Fr2PdPtO4 (Amm2)

Fr2PdPtO4 was modelled from FrPtO2 (Cmcm; itself a constructed crystal) by replacing 50% of the Pt by Pd in an ordered pattern.

Method
The DFT code relaxed the cell in r2SCAN, with the DFT code's soft PAW datasets, plane waves to 500 eV, Gaussian smearing of 0.1 eV. A copy was also relaxed with the hybrid HSE06, PBEsol and the machine-learned potential PET-MAD-S 1.6.

Computing times, on virtual CPUs of a shared Intel Xeon server
Method | k-points | One run
r2SCAN | 8×8×6 | 6.9 min on 4 CPUs
PBEsol | 8×8×6 | 2.3 min on 4 CPUs
r2SCAN (second run) | 8×8×6 | 2.9 min on 2 CPUs
HSE06 | 7×7×5 | 3.1 min on 12 CPUs
HISS | 7×7×5 | 5 min on 12 CPUs
PET-MAD-S 1.6 | n/a | under 1 s on 1 CPU
One run is the wall time to compute the 8-atom cell from scratch, at fixed geometry with those k-points, plus any analysis of its bands, orbitals and charges, which differs between methods.

HSE06 tends to make a metal's bands too wide and its moments too large, so a GGA is often nearer to measurement. The density of states is a broadened average over interpolated bands, and can be 20% or more from the value at the Fermi level itself.

Structure
Orthorhombic, Amm2 (No. 38), with a = 5.996 Å, b = 5.493 Å, c = 12.468 Å
O 4c (0.245, 0, 0.3986), 4c (0.254, 0, 0.6018)
Pd 2b (1/2, 0, 0.4982)
Pt 2a (0, 0, 0.5025)
Fr 2b (1/2, 0, 0.1844), 2a (0, 0, 0.8139)

Properties
Property | r2SCAN | HSE06 | PBEsol | PET-MAD-S 1.6
Formation energy (eV/atom) | −0.961 | −0.768 | −0.898 | n/a
Volume per atom (Å³) | 25.67 | 25.99 | 24.98 | 25.21
Density of states within 0.4 eV of E_F (states/eV per atom) | 0.71 | 0.44 | 0.73 | n/a

It has no band gap in r2SCAN, and the states at the Fermi level are mainly O p and Pt d. It has none in HSE06 either.

Stability
At 0 K, r2SCAN finds no imaginary vibration at the zone centre, though PET-MAD-S 1.6 finds it unstable, with imaginary vibration at the zone centre (down to 49i cm⁻¹). Its r2SCAN energy of mixing from FrPtO2 and FrPdO2 in the Cmcm structure is −4 meV/atom.